Relaxed structures: Fm-3m Fe3Al(111) on P63/mmc MoS2(0001)

4 cells of Fe3Al(111) on 7 of MoS2(0001), with [01-1] along [5-4-10]; the film is strained by +3.2% and +3.2% in the plane and −3.5% along its normal. The learned potential PET-MAD placed the film on the substrate, for up to three pairs of terminations. DFT then relaxed up to 6 Å on each side of the interface, with the rest of the substrate held and the rest of the film rigid, and the same atoms of each slab alone.

The interface (16 Al, 48 Fe, 28 Mo and 56 S atoms), relaxed in r2SCAN+rVV10:
148
Lattice="-1.5874 8.2483 0 -6.3495 -5.4989 0 0 0 50.4" pbc="T T F"
S -6.351 -1.832 7.605
S -3.176 -1.832 7.605
S -4.763 0.918 7.605
S -1.589 0.918 7.605
S -6.351 3.667 7.605
S -3.176 3.667 7.605
S -1.589 6.417 7.605
Mo -6.352 -3.666 9.16
Mo -4.764 -0.916 9.16
Mo -1.59 -0.916 9.16
Mo -6.352 1.833 9.16
Mo -3.177 1.833 9.16
Mo -4.764 4.583 9.16
Mo -1.59 4.583 9.16
S -6.352 -1.831 10.716
S -3.177 -1.831 10.716
S -4.764 0.918 10.716
S -1.589 0.918 10.716
S -6.352 3.668 10.716
S -3.177 3.668 10.716
S -1.589 6.417 10.716
S -6.349 -3.666 13.766
S -4.762 -0.916 13.766
S -1.587 -0.916 13.766
S -6.349 1.833 13.766
S -3.175 1.833 13.766
S -4.762 4.582 13.766
S -1.587 4.582 13.766
Mo -6.349 -1.833 15.322
Mo -3.175 -1.833 15.322
Mo -4.762 0.916 15.322
Mo -1.587 0.916 15.322
Mo -6.349 3.666 15.322
Mo -3.175 3.666 15.322
Mo -1.587 6.415 15.322
S -6.349 -3.666 16.877
S -4.762 -0.916 16.877
S -1.587 -0.916 16.877
S -6.349 1.833 16.877
S -3.175 1.833 16.877
S -4.762 4.582 16.877
S -1.587 4.582 16.877
S -6.349 -1.833 19.967
S -3.175 -1.833 19.967
S -4.762 0.916 19.967
S -1.587 0.916 19.967
S -6.349 3.666 19.967
S -3.175 3.666 19.967
S -1.587 6.415 19.967
Mo -6.349 -3.666 21.523
Mo -4.762 -0.916 21.523
Mo -1.587 -0.916 21.523
Mo -6.349 1.833 21.523
Mo -3.175 1.833 21.523
Mo -4.762 4.582 21.523
Mo -1.587 4.582 21.523
S -6.349 -1.833 23.079
S -3.175 -1.833 23.079
S -4.762 0.916 23.079
S -1.587 0.916 23.079
S -6.349 3.666 23.079
S -3.175 3.666 23.079
S -1.587 6.415 23.079
S -6.388 -3.639 26.182
S -4.756 -0.852 26.245
S -1.649 -0.861 26.176
S -6.275 1.895 26.159
S -1.524 4.561 26.174
S -4.674 4.653 26.178
S -3.171 1.877 26.287
Mo -1.587 6.461 27.636
Mo -6.272 -1.855 27.75
Mo -6.32 3.797 27.66
Mo -3.216 -1.813 27.752
Mo -4.743 0.943 27.826
Mo -1.582 0.932 27.78
Mo -3.115 3.748 27.778
S -6.461 2 29.136
S -1.59 -1.026 29.307
S -1.389 4.724 29.254
S -4.743 4.66 29.435
S -6.308 -3.679 29.451
S -3.154 1.942 29.46
S -4.795 -0.516 30.006
Fe -4.764 -2.575 30.719
Fe -1.519 0.666 30.685
Fe -2.848 4.135 30.735
Fe -5.421 1.564 30.915
Fe -5.579 -4.832 31.636
Fe -2.396 -1.921 31.557
Fe -6.612 -0.719 31.57
Fe -3.216 2.036 31.762
Fe -4.134 -0.236 32.23
Fe -4.823 3.932 32.233
Fe -0.839 2.511 32.268
Fe -1.643 6.68 32.284
Al -1.695 0.236 33.14
Al -4.831 -2.514 33.17
Al -2.44 4.373 33.162
Al -5.633 1.634 33.286
Fe -5.642 -4.796 34.008
Fe -2.451 -2.048 33.971
Fe -6.428 -0.705 33.968
Fe -3.239 2.079 34.072
Fe -4.059 -0.267 34.792
Fe -0.866 2.484 34.818
Fe -4.842 3.866 34.819
Fe -1.661 6.604 34.802
Fe -4.84 -2.594 35.627
Fe -1.669 0.154 35.618
Fe -2.466 4.28 35.626
Fe -5.643 1.53 35.681
Al -6.434 -0.779 36.467
Al -3.26 1.97 36.467
Al -7.228 3.345 36.467
Al -4.053 6.095 36.467
Fe -4.053 -0.321 37.269
Fe -0.878 2.429 37.269
Fe -4.847 3.803 37.269
Fe -1.672 6.553 37.269
Fe -4.847 -2.612 38.07
Fe -1.672 0.137 38.07
Fe -5.641 1.512 38.07
Fe -2.466 4.262 38.07
Fe -6.434 -0.779 38.871
Fe -3.26 1.97 38.871
Fe -7.228 3.345 38.871
Fe -4.053 6.095 38.871
Al -4.053 -0.321 39.672
Al -0.878 2.429 39.672
Al -4.847 3.803 39.672
Al -1.672 6.553 39.672
Fe -4.847 -2.612 40.473
Fe -1.672 0.137 40.473
Fe -5.641 1.512 40.473
Fe -2.466 4.262 40.473
Fe -6.434 -0.779 41.275
Fe -3.26 1.97 41.275
Fe -7.228 3.345 41.275
Fe -4.053 6.095 41.275
Fe -4.053 -0.321 42.076
Fe -0.878 2.429 42.076
Fe -4.847 3.803 42.076
Fe -1.672 6.553 42.076
Al -4.847 -2.612 42.877
Al -1.672 0.137 42.877
Al -5.641 1.512 42.877
Al -2.466 4.262 42.877

The strained slab of Fm-3m Fe3Al(111) alone (16 Al and 48 Fe atoms), relaxed in r2SCAN+rVV10:
64
Lattice="-1.5874 8.2483 0 -6.3495 -5.4989 0 0 0 25.6" pbc="T T F"
Fe -4.825 -2.435 6.708
Fe -1.65 0.315 6.708
Fe -5.619 1.689 6.708
Fe -2.444 4.439 6.708
Fe -5.618 -4.733 7.595
Fe -2.443 -1.983 7.595
Fe -6.411 -0.608 7.595
Fe -3.237 2.141 7.595
Fe -4.027 -0.142 8.057
Fe -0.852 2.608 8.057
Fe -4.82 3.982 8.057
Fe -1.645 6.732 8.057
Al -4.818 -2.428 9.148
Al -1.644 0.321 9.148
Al -5.612 1.696 9.148
Al -2.437 4.445 9.148
Fe -5.613 -4.722 9.957
Fe -2.438 -1.973 9.957
Fe -6.407 -0.598 9.957
Fe -3.232 2.151 9.957
Fe -4.03 -0.15 10.739
Fe -0.855 2.6 10.739
Fe -4.823 3.974 10.739
Fe -1.648 6.724 10.739
Fe -4.825 -2.446 11.572
Fe -1.65 0.303 11.572
Fe -5.619 1.678 11.572
Fe -2.444 4.428 11.572
Al -5.62 -4.74 12.399
Al -2.445 -1.99 12.399
Al -6.413 -0.615 12.399
Al -3.239 2.134 12.399
Fe -4.032 -0.157 13.201
Fe -0.858 2.592 13.201
Fe -4.826 3.967 13.201
Fe -1.651 6.716 13.201
Fe -4.826 -2.448 14.002
Fe -1.651 0.301 14.002
Fe -5.62 1.676 14.002
Fe -2.445 4.425 14.002
Fe -5.62 -4.74 14.803
Fe -2.445 -1.99 14.803
Fe -6.413 -0.615 14.803
Fe -3.239 2.134 14.803
Al -4.032 -0.157 15.604
Al -0.858 2.592 15.604
Al -4.826 3.967 15.604
Al -1.651 6.716 15.604
Fe -4.826 -2.448 16.406
Fe -1.651 0.301 16.406
Fe -5.62 1.676 16.406
Fe -2.445 4.425 16.406
Fe -5.62 -4.74 17.207
Fe -2.445 -1.99 17.207
Fe -6.413 -0.615 17.207
Fe -3.239 2.134 17.207
Fe -4.032 -0.157 18.008
Fe -0.858 2.592 18.008
Fe -4.826 3.967 18.008
Fe -1.651 6.716 18.008
Al -4.826 -2.448 18.809
Al -1.651 0.301 18.809
Al -5.62 1.676 18.809
Al -2.445 4.425 18.809

The interface (16 Al, 48 Fe, 28 Mo and 56 S atoms), relaxed in r2SCAN+rVV10:
148
Lattice="-1.5874 8.2483 0 -6.3495 -5.4989 0 0 0 50.4" pbc="T T F"
S -6.351 -1.832 7.503
S -3.176 -1.832 7.503
S -4.763 0.918 7.503
S -1.589 0.918 7.503
S -6.351 3.667 7.503
S -3.176 3.667 7.503
S -1.589 6.417 7.503
Mo -6.352 -3.666 9.059
Mo -4.764 -0.916 9.059
Mo -1.59 -0.916 9.059
Mo -6.352 1.833 9.059
Mo -3.177 1.833 9.059
Mo -4.764 4.583 9.059
Mo -1.59 4.583 9.059
S -6.352 -1.831 10.615
S -3.177 -1.831 10.615
S -4.764 0.918 10.615
S -1.589 0.918 10.615
S -6.352 3.668 10.615
S -3.177 3.668 10.615
S -1.589 6.417 10.615
S -6.349 -3.666 13.665
S -4.762 -0.916 13.665
S -1.587 -0.916 13.665
S -6.349 1.833 13.665
S -3.175 1.833 13.665
S -4.762 4.582 13.665
S -1.587 4.582 13.665
Mo -6.349 -1.833 15.22
Mo -3.175 -1.833 15.22
Mo -4.762 0.916 15.22
Mo -1.587 0.916 15.22
Mo -6.349 3.666 15.22
Mo -3.175 3.666 15.22
Mo -1.587 6.415 15.22
S -6.349 -3.666 16.776
S -4.762 -0.916 16.776
S -1.587 -0.916 16.776
S -6.349 1.833 16.776
S -3.175 1.833 16.776
S -4.762 4.582 16.776
S -1.587 4.582 16.776
S -6.349 -1.833 19.866
S -3.175 -1.833 19.866
S -4.762 0.916 19.866
S -1.587 0.916 19.866
S -6.349 3.666 19.866
S -3.175 3.666 19.866
S -1.587 6.415 19.866
Mo -6.349 -3.666 21.421
Mo -4.762 -0.916 21.421
Mo -1.587 -0.916 21.421
Mo -6.349 1.833 21.421
Mo -3.175 1.833 21.421
Mo -4.762 4.582 21.421
Mo -1.587 4.582 21.421
S -6.349 -1.833 22.977
S -3.175 -1.833 22.977
S -4.762 0.916 22.977
S -1.587 0.916 22.977
S -6.349 3.666 22.977
S -3.175 3.666 22.977
S -1.587 6.415 22.977
S -4.751 -0.893 26.047
S -1.597 -0.901 26.047
S -3.172 1.83 26.05
S -1.588 4.592 26
S -6.299 -3.675 26.102
S -6.354 1.896 26.102
S -4.801 4.561 26.104
Mo -6.36 -1.813 27.577
Mo -3.174 -1.845 27.612
Mo -4.785 0.939 27.616
Mo -1.563 0.939 27.615
Mo -3.16 3.682 27.581
Mo -1.587 6.41 27.579
Mo -6.349 3.677 27.714
S -4.751 -0.912 29.128
S -1.589 -0.895 29.127
S -3.182 1.836 29.131
S -1.584 4.592 29.13
S -6.402 -3.54 29.342
S -6.426 1.742 29.346
S -4.637 4.582 29.344
Fe -6.356 3.685 30.821
Fe -5.563 -0.426 31.127
Fe -2.378 2.31 31.134
Fe -3.192 6.429 31.133
Fe -6.342 -2.776 31.662
Fe -7.116 1.435 31.658
Fe -4.025 4.158 31.66
Fe -3.183 0.023 31.802
Al -1.593 4.612 32.432
Al -3.992 -2.251 32.509
Al -0.805 0.461 32.512
Al -4.748 1.869 32.51
Fe -6.36 3.686 33.219
Fe -5.58 -0.428 33.398
Fe -2.372 2.332 33.401
Fe -3.182 6.421 33.404
Fe -6.343 -2.757 34.169
Fe -3.189 0.005 34.221
Fe -7.154 1.401 34.165
Fe -4.007 4.122 34.17
Fe -3.988 -2.297 34.996
Fe -0.818 0.44 34.999
Fe -4.777 1.815 34.999
Fe -1.608 4.567 34.962
Al -6.37 3.648 35.741
Al -5.582 -0.479 35.831
Al -2.4 2.273 35.834
Al -3.196 6.391 35.834
Fe -6.374 -2.779 36.65
Fe -3.2 -0.029 36.65
Fe -7.168 1.345 36.65
Fe -3.993 4.095 36.65
Fe -3.993 -2.32 37.451
Fe -0.819 0.429 37.451
Fe -4.787 1.804 37.451
Fe -1.612 4.553 37.451
Fe -5.581 -0.487 38.252
Fe -2.406 2.262 38.252
Fe -6.375 3.637 38.252
Fe -3.2 6.386 38.252
Al -6.374 -2.779 39.054
Al -3.2 -0.029 39.054
Al -7.168 1.345 39.054
Al -3.993 4.095 39.054
Fe -3.993 -2.32 39.855
Fe -0.819 0.429 39.855
Fe -4.787 1.804 39.855
Fe -1.612 4.553 39.855
Fe -5.581 -0.487 40.656
Fe -2.406 2.262 40.656
Fe -6.375 3.637 40.656
Fe -3.2 6.386 40.656
Fe -6.374 -2.779 41.457
Fe -3.2 -0.029 41.457
Fe -7.168 1.345 41.457
Fe -3.993 4.095 41.457
Al -3.993 -2.32 42.259
Al -0.819 0.429 42.259
Al -4.787 1.804 42.259
Al -1.612 4.553 42.259
Fe -5.581 -0.487 43.06
Fe -2.406 2.262 43.06
Fe -6.375 3.637 43.06
Fe -3.2 6.386 43.06

The strained slab of Fm-3m Fe3Al(111) alone (16 Al and 48 Fe atoms), relaxed in r2SCAN+rVV10:
64
Lattice="-1.5874 8.2483 0 -6.3495 -5.4989 0 0 0 25.6" pbc="T T F"
Fe -5.57 -0.448 6.803
Fe -2.395 2.303 6.803
Fe -6.363 3.677 6.803
Fe -3.189 6.427 6.803
Fe -6.355 -2.715 7.604
Fe -3.18 0.035 7.604
Fe -7.149 1.409 7.604
Fe -3.974 4.159 7.604
Al -3.973 -2.255 8.124
Al -0.799 0.495 8.124
Al -4.767 1.87 8.124
Al -1.592 4.619 8.124
Fe -5.562 -0.425 9.102
Fe -2.387 2.325 9.102
Fe -6.356 3.699 9.102
Fe -3.181 6.449 9.102
Fe -6.361 -2.729 9.974
Fe -3.186 0.02 9.974
Fe -7.154 1.395 9.974
Fe -3.98 4.144 9.974
Fe -3.982 -2.278 10.688
Fe -0.808 0.471 10.688
Fe -4.776 1.846 10.688
Fe -1.601 4.596 10.688
Al -5.569 -0.443 11.567
Al -2.394 2.307 11.567
Al -6.363 3.681 11.567
Al -3.188 6.431 11.567
Fe -6.365 -2.739 12.399
Fe -3.19 0.01 12.399
Fe -7.159 1.385 12.399
Fe -3.984 4.135 12.399
Fe -3.984 -2.281 13.201
Fe -0.809 0.469 13.201
Fe -4.777 1.843 13.201
Fe -1.603 4.593 13.201
Fe -5.571 -0.448 14.002
Fe -2.396 2.302 14.002
Fe -6.365 3.677 14.002
Fe -3.19 6.426 14.002
Al -6.365 -2.739 14.803
Al -3.19 0.01 14.803
Al -7.159 1.385 14.803
Al -3.984 4.135 14.803
Fe -3.984 -2.281 15.604
Fe -0.809 0.469 15.604
Fe -4.777 1.843 15.604
Fe -1.603 4.593 15.604
Fe -5.571 -0.448 16.406
Fe -2.396 2.302 16.406
Fe -6.365 3.677 16.406
Fe -3.19 6.426 16.406
Fe -6.365 -2.739 17.207
Fe -3.19 0.01 17.207
Fe -7.159 1.385 17.207
Fe -3.984 4.135 17.207
Al -3.984 -2.281 18.008
Al -0.809 0.469 18.008
Al -4.777 1.843 18.008
Al -1.603 4.593 18.008
Fe -5.571 -0.448 18.809
Fe -2.396 2.302 18.809
Fe -6.365 3.677 18.809
Fe -3.19 6.426 18.809

The interface (16 Al, 48 Fe, 28 Mo and 56 S atoms), relaxed in r2SCAN+rVV10:
148
Lattice="-1.5874 8.2483 0 -6.3495 -5.4989 0 0 0 50.4" pbc="T T F"
S -6.351 -1.832 7.473
S -3.176 -1.832 7.473
S -4.763 0.918 7.473
S -1.589 0.918 7.473
S -6.351 3.667 7.473
S -3.176 3.667 7.473
S -1.589 6.417 7.473
Mo -6.352 -3.666 9.029
Mo -4.764 -0.916 9.029
Mo -1.59 -0.916 9.029
Mo -6.352 1.833 9.029
Mo -3.177 1.833 9.029
Mo -4.764 4.583 9.029
Mo -1.59 4.583 9.029
S -6.352 -1.831 10.585
S -3.177 -1.831 10.585
S -4.764 0.918 10.585
S -1.589 0.918 10.585
S -6.352 3.668 10.585
S -3.177 3.668 10.585
S -1.589 6.417 10.585
S -6.349 -3.666 13.634
S -4.762 -0.916 13.634
S -1.587 -0.916 13.634
S -6.349 1.833 13.634
S -3.175 1.833 13.634
S -4.762 4.582 13.634
S -1.587 4.582 13.634
Mo -6.349 -1.833 15.19
Mo -3.175 -1.833 15.19
Mo -4.762 0.916 15.19
Mo -1.587 0.916 15.19
Mo -6.349 3.666 15.19
Mo -3.175 3.666 15.19
Mo -1.587 6.415 15.19
S -6.349 -3.666 16.746
S -4.762 -0.916 16.746
S -1.587 -0.916 16.746
S -6.349 1.833 16.746
S -3.175 1.833 16.746
S -4.762 4.582 16.746
S -1.587 4.582 16.746
S -6.349 -1.833 19.835
S -3.175 -1.833 19.835
S -4.762 0.916 19.835
S -1.587 0.916 19.835
S -6.349 3.666 19.835
S -3.175 3.666 19.835
S -1.587 6.415 19.835
Mo -6.349 -3.666 21.391
Mo -4.762 -0.916 21.391
Mo -1.587 -0.916 21.391
Mo -6.349 1.833 21.391
Mo -3.175 1.833 21.391
Mo -4.762 4.582 21.391
Mo -1.587 4.582 21.391
S -6.349 -1.833 22.947
S -3.175 -1.833 22.947
S -4.762 0.916 22.947
S -1.587 0.916 22.947
S -6.349 3.666 22.947
S -3.175 3.666 22.947
S -1.587 6.415 22.947
S -6.336 -3.651 26.05
S -4.739 -0.913 26.049
S -1.591 -0.916 26.04
S -3.16 1.839 26.062
S -6.324 1.867 26.052
S -4.748 4.577 26.052
S -1.55 4.567 26.051
Mo -3.183 -1.853 27.602
Mo -6.291 -1.84 27.614
Mo -4.752 0.899 27.609
Mo -1.552 0.925 27.603
Mo -6.351 3.717 27.612
Mo -3.163 3.686 27.613
Mo -1.572 6.419 27.571
S -1.574 -0.95 29.144
S -3.16 1.833 29.125
S -6.369 1.867 29.147
S -1.523 4.606 29.165
S -6.38 -3.651 29.29
S -4.704 -0.891 29.288
S -4.727 4.557 29.272
Al -3.826 6.201 31.221
Al -6.693 -0.949 31.318
Al -6.913 2.804 31.309
Al -3.236 1.745 31.457
Fe -4.185 -0.631 31.887
Fe -0.641 2.058 31.875
Fe -4.701 3.879 32
Fe -1.697 6.362 32.47
Fe -1.78 -0.035 32.84
Fe -5.531 1.227 32.897
Fe -2.353 3.862 32.896
Fe -4.843 -2.879 32.956
Fe -3.945 5.769 33.621
Fe -6.395 -1.083 33.697
Fe -7.261 2.973 33.684
Fe -3.246 1.674 33.817
Al -4.003 -0.676 34.487
Al -0.834 2.109 34.483
Al -4.852 3.499 34.514
Al -1.589 6.177 34.736
Fe -4.815 -2.946 35.344
Fe -1.617 -0.217 35.29
Fe -5.554 1.175 35.334
Fe -2.437 3.886 35.331
Fe -6.388 -1.17 36.169
Fe -3.204 1.571 36.195
Fe -7.177 2.961 36.175
Fe -4.015 5.698 36.165
Fe -4.011 -0.761 37.026
Fe -0.836 1.988 37.026
Fe -4.805 3.363 37.026
Fe -1.63 6.112 37.026
Al -4.805 -3.052 37.827
Al -1.63 -0.303 37.827
Al -5.598 1.072 37.827
Al -2.424 3.821 37.827
Fe -6.392 -1.219 38.628
Fe -3.217 1.53 38.628
Fe -7.186 2.905 38.628
Fe -4.011 5.654 38.628
Fe -4.011 -0.761 39.43
Fe -0.836 1.988 39.43
Fe -4.805 3.363 39.43
Fe -1.63 6.112 39.43
Fe -4.805 -3.052 40.231
Fe -1.63 -0.303 40.231
Fe -5.598 1.072 40.231
Fe -2.424 3.821 40.231
Al -6.392 -1.219 41.032
Al -3.217 1.53 41.032
Al -7.186 2.905 41.032
Al -4.011 5.654 41.032
Fe -4.011 -0.761 41.833
Fe -0.836 1.988 41.833
Fe -4.805 3.363 41.833
Fe -1.63 6.112 41.833
Fe -4.805 -3.052 42.635
Fe -1.63 -0.303 42.635
Fe -5.598 1.072 42.635
Fe -2.424 3.821 42.635
Fe -6.392 -1.219 43.436
Fe -3.217 1.53 43.436
Fe -7.186 2.905 43.436
Fe -4.011 5.654 43.436

The strained slab of Fm-3m Fe3Al(111) alone (16 Al and 48 Fe atoms), relaxed in r2SCAN+rVV10:
64
Lattice="-1.5874 8.2483 0 -6.3495 -5.4989 0 0 0 25.6" pbc="T T F"
Al -6.344 -0.906 6.74
Al -3.17 1.843 6.74
Al -7.138 3.218 6.74
Al -3.963 5.967 6.74
Fe -3.961 -0.44 7.446
Fe -0.786 2.309 7.446
Fe -4.754 3.684 7.446
Fe -1.579 6.433 7.446
Fe -4.758 -2.743 8.24
Fe -1.583 0.007 8.24
Fe -5.552 1.381 8.24
Fe -2.377 4.131 8.24
Fe -6.344 -0.906 9.151
Fe -3.169 1.843 9.151
Fe -7.138 3.218 9.151
Fe -3.963 5.967 9.151
Al -3.96 -0.441 9.947
Al -0.785 2.308 9.947
Al -4.754 3.683 9.947
Al -1.579 6.432 9.947
Fe -4.751 -2.725 10.696
Fe -1.577 0.025 10.696
Fe -5.545 1.399 10.696
Fe -2.37 4.149 10.696
Fe -6.343 -0.904 11.569
Fe -3.168 1.846 11.569
Fe -7.137 3.221 11.569
Fe -3.962 5.97 11.569
Fe -3.968 -0.464 12.399
Fe -0.794 2.286 12.399
Fe -4.762 3.66 12.399
Fe -1.587 6.41 12.399
Al -4.762 -2.755 13.201
Al -1.587 -0.006 13.201
Al -5.556 1.369 13.201
Al -2.381 4.119 13.201
Fe -6.349 -0.922 14.002
Fe -3.175 1.827 14.002
Fe -7.143 3.202 14.002
Fe -3.968 5.952 14.002
Fe -3.968 -0.464 14.803
Fe -0.794 2.286 14.803
Fe -4.762 3.66 14.803
Fe -1.587 6.41 14.803
Fe -4.762 -2.755 15.604
Fe -1.587 -0.006 15.604
Fe -5.556 1.369 15.604
Fe -2.381 4.119 15.604
Al -6.349 -0.922 16.406
Al -3.175 1.827 16.406
Al -7.143 3.202 16.406
Al -3.968 5.952 16.406
Fe -3.968 -0.464 17.207
Fe -0.794 2.286 17.207
Fe -4.762 3.66 17.207
Fe -1.587 6.41 17.207
Fe -4.762 -2.755 18.008
Fe -1.587 -0.006 18.008
Fe -5.556 1.369 18.008
Fe -2.381 4.119 18.008
Fe -6.349 -0.922 18.809
Fe -3.175 1.827 18.809
Fe -7.143 3.202 18.809
Fe -3.968 5.952 18.809
